Relaxed structures: monolayer PtTe2 on Y(0001)

The learned potential PET-MAD placed the sheet on the contact. DFT then relaxed the sheet and the contact's outer planes.

The sheet on a slab of the contact (Pt16Te32Y76), relaxed in r2SCAN+rVV10:
124
Lattice="15.8344 0 0 -7.9172 13.713 0 0 0 28.0094" pbc="T T F"
Y 2.083 0.241 6.954
Y 8.334 0.962 6.954
Y 14.584 1.684 6.954
Y 5 2.406 6.954
Y 11.251 3.127 6.954
Y 1.667 3.849 6.954
Y 7.917 4.571 6.954
Y -1.667 5.293 6.954
Y 4.584 6.014 6.954
Y 10.834 6.736 6.954
Y 1.25 7.458 6.954
Y 7.5 8.18 6.954
Y -2.084 8.901 6.954
Y 4.167 9.623 6.954
Y -5.417 10.345 6.954
Y 0.833 11.067 6.954
Y 7.084 11.788 6.954
Y -2.5 12.51 6.954
Y 3.75 13.232 6.954
Y 0 0 9.768
Y 6.25 0.722 9.768
Y 12.501 1.444 9.768
Y 2.917 2.165 9.768
Y 9.167 2.887 9.768
Y -0.417 3.609 9.768
Y 5.834 4.33 9.768
Y 12.084 5.052 9.768
Y 2.5 5.774 9.768
Y 8.751 6.496 9.768
Y -0.833 7.217 9.768
Y 5.417 7.939 9.768
Y -4.167 8.661 9.768
Y 2.083 9.383 9.768
Y 8.334 10.104 9.768
Y -1.25 10.826 9.768
Y 5 11.548 9.768
Y -4.584 12.269 9.768
Y 1.667 12.991 9.768
Y 2.083 0.241 12.632
Y 8.334 0.962 12.632
Y 14.584 1.684 12.632
Y 5 2.406 12.632
Y 11.251 3.127 12.632
Y 1.667 3.849 12.632
Y 7.917 4.571 12.632
Y -1.667 5.293 12.632
Y 4.584 6.014 12.632
Y 10.834 6.736 12.632
Y 1.25 7.458 12.632
Y 7.5 8.18 12.632
Y -2.084 8.901 12.632
Y 4.167 9.623 12.632
Y -5.417 10.345 12.632
Y 0.833 11.067 12.632
Y 7.084 11.788 12.632
Y -2.5 12.51 12.632
Y 3.75 13.232 12.632
Y 2.875 2.252 15.306
Y 5.91 4.204 15.301
Y -4.1 8.674 15.283
Y 4.891 11.536 15.255
Y 1.7 13.043 15.342
Y 6.279 0.666 15.388
Y 12.564 1.486 15.37
Y -1.336 10.756 15.415
Y -0.373 3.535 15.481
Y 11.942 5.134 15.456
Y 8.587 6.499 15.508
Y 5.463 8.143 15.462
Y -0.792 6.971 15.567
Y 8.522 10.035 15.569
Y 2.835 5.91 15.729
Y 7.767 13.507 15.744
Y 1.832 9.511 15.821
Y -4.531 12.499 15.797
Y 9.238 2.805 15.889
Te 3.531 8.306 17.935
Te 7.396 8.388 17.933
Te 7.319 1.606 18.047
Te -0.561 1.692 18.036
Te 1.243 4.927 17.985
Te 9.479 5.056 18.007
Te -0.537 8.629 17.976
Te -6.535 11.841 17.996
Te -2.459 11.858 18.022
Te 3.473 1.53 18.079
Te 11.298 1.519 18.052
Te -2.49 5.046 18.064
Te 5.337 4.957 18.069
Te 1.521 11.873 18.058
Te 5.416 11.932 18.099
Te -4.49 8.427 18.185
Pt 9.346 2.736 19.458
Pt 13.303 2.752 19.542
Pt 3.376 6.102 19.487
Pt 7.385 6.142 19.476
Pt -0.559 6.199 19.525
Pt 5.439 9.537 19.49
Pt 1.512 9.582 19.451
Pt 9.323 9.579 19.544
Pt -4.485 12.961 19.48
Pt -0.514 13.01 19.54
Pt 7.391 13.056 19.511
Pt 1.418 2.708 19.574
Pt 5.39 2.712 19.624
Pt 11.365 6.157 19.637
Pt -2.499 9.62 19.615
Pt 3.438 13.008 19.637
Te 1.501 0.413 20.916
Te 11.314 3.819 20.944
Te 7.404 3.909 20.918
Te 5.388 7.219 20.892
Te 1.436 7.321 20.866
Te -0.446 10.73 20.948
Te 3.487 10.665 20.929
Te 7.331 10.765 20.913
Te 5.385 0.396 20.972
Te 9.337 0.474 20.953
Te 13.349 0.475 20.987
Te -0.564 3.903 20.985
Te 3.38 3.864 20.975
Te -2.487 7.322 21.011
Te 9.336 7.307 20.974
Te -4.533 10.708 20.953

The sheet on a slab of the contact (Pt16Te32Y95), relaxed in r2SCAN+rVV10:
143
Lattice="15.8344 0 0 -7.9172 13.713 0 0 0 30.8929" pbc="T T F"
Y 0 0 6.991
Y 6.25 0.722 6.991
Y 12.501 1.444 6.991
Y 2.917 2.165 6.991
Y 9.167 2.887 6.991
Y -0.417 3.609 6.991
Y 5.834 4.33 6.991
Y 12.084 5.052 6.991
Y 2.5 5.774 6.991
Y 8.751 6.496 6.991
Y -0.833 7.217 6.991
Y 5.417 7.939 6.991
Y -4.167 8.661 6.991
Y 2.083 9.383 6.991
Y 8.334 10.104 6.991
Y -1.25 10.826 6.991
Y 5 11.548 6.991
Y -4.584 12.269 6.991
Y 1.667 12.991 6.991
Y 2.083 0.241 9.798
Y 8.334 0.962 9.798
Y 14.584 1.684 9.798
Y 5 2.406 9.798
Y 11.251 3.127 9.798
Y 1.667 3.849 9.798
Y 7.917 4.571 9.798
Y -1.667 5.293 9.798
Y 4.584 6.014 9.798
Y 10.834 6.736 9.798
Y 1.25 7.458 9.798
Y 7.5 8.18 9.798
Y -2.084 8.901 9.798
Y 4.167 9.623 9.798
Y -5.417 10.345 9.798
Y 0.833 11.067 9.798
Y 7.084 11.788 9.798
Y -2.5 12.51 9.798
Y 3.75 13.232 9.798
Y 0 0 12.67
Y 6.25 0.722 12.67
Y 12.501 1.444 12.67
Y 2.917 2.165 12.67
Y 9.167 2.887 12.67
Y -0.417 3.609 12.67
Y 5.834 4.33 12.67
Y 12.084 5.052 12.67
Y 2.5 5.774 12.67
Y 8.751 6.496 12.67
Y -0.833 7.217 12.67
Y 5.417 7.939 12.67
Y -4.167 8.661 12.67
Y 2.083 9.383 12.67
Y 8.334 10.104 12.67
Y -1.25 10.826 12.67
Y 5 11.548 12.67
Y -4.584 12.269 12.67
Y 1.667 12.991 12.67
Y 2.083 0.241 15.516
Y 8.334 0.962 15.516
Y 14.584 1.684 15.516
Y 5 2.406 15.516
Y 11.251 3.127 15.516
Y 1.667 3.849 15.516
Y 7.917 4.571 15.516
Y -1.667 5.293 15.516
Y 4.584 6.014 15.516
Y 10.834 6.736 15.516
Y 1.25 7.458 15.516
Y 7.5 8.18 15.516
Y -2.084 8.901 15.516
Y 4.167 9.623 15.516
Y -5.417 10.345 15.516
Y 0.833 11.067 15.516
Y 7.084 11.788 15.516
Y -2.5 12.51 15.516
Y 3.75 13.232 15.516
Y 5.075 11.441 18.133
Y 6.142 0.64 18.167
Y 2.975 2.307 18.197
Y 12.089 5.178 18.153
Y 5.355 7.923 18.205
Y 2.068 9.406 18.248
Y 5.873 4.383 18.274
Y 8.864 6.421 18.306
Y -0.789 7.105 18.264
Y -1.107 10.928 18.3
Y 7.668 13.663 18.318
Y -0.371 3.493 18.35
Y 12.441 1.708 18.515
Y 8.923 2.773 18.662
Y -3.822 8.954 18.699
Y 8.339 9.779 18.712
Y -4.977 12.548 18.71
Y 1.946 12.924 18.658
Y 2.512 5.845 18.79
Te -3.2 11.461 20.73
Te 14.428 1.404 20.837
Te 10.175 8.093 20.798
Te 8.477 11.85 20.812
Te 2.579 1.34 20.945
Te 10.45 1.341 20.887
Te 4.486 4.72 20.925
Te 8.372 4.836 20.886
Te 0.434 4.86 20.905
Te -1.499 8.159 20.932
Te 2.552 8.23 20.937
Te 6.395 8.295 20.943
Te 0.461 11.57 20.918
Te 6.473 1.411 20.974
Te 12.398 4.776 21.046
Te 4.417 11.632 20.975
Pt 2.496 5.923 22.338
Pt -3.475 9.297 22.324
Pt 8.387 9.421 22.327
Pt 0.536 2.514 22.375
Pt 8.462 2.535 22.372
Pt 12.411 2.47 22.422
Pt 6.434 5.957 22.427
Pt 0.486 9.33 22.424
Pt -5.378 12.797 22.359
Pt -1.431 12.755 22.444
Pt 2.447 12.777 22.386
Pt 6.465 12.855 22.398
Pt 4.497 2.491 22.505
Pt -1.488 5.93 22.525
Pt 10.35 5.915 22.469
Pt 4.46 9.384 22.517
Te -5.418 10.497 23.683
Te 4.492 0.158 23.827
Te 12.365 0.162 23.8
Te 0.554 0.266 23.811
Te 8.417 0.273 23.798
Te 10.446 3.629 23.826
Te 2.464 3.655 23.802
Te 4.453 7.047 23.83
Te -3.503 7.087 23.849
Te 0.556 7.073 23.825
Te 8.381 7.155 23.819
Te -1.525 10.44 23.821
Te 6.471 10.587 23.817
Te -1.465 3.607 23.871
Te 6.496 3.648 23.862
Te 2.449 10.518 23.869
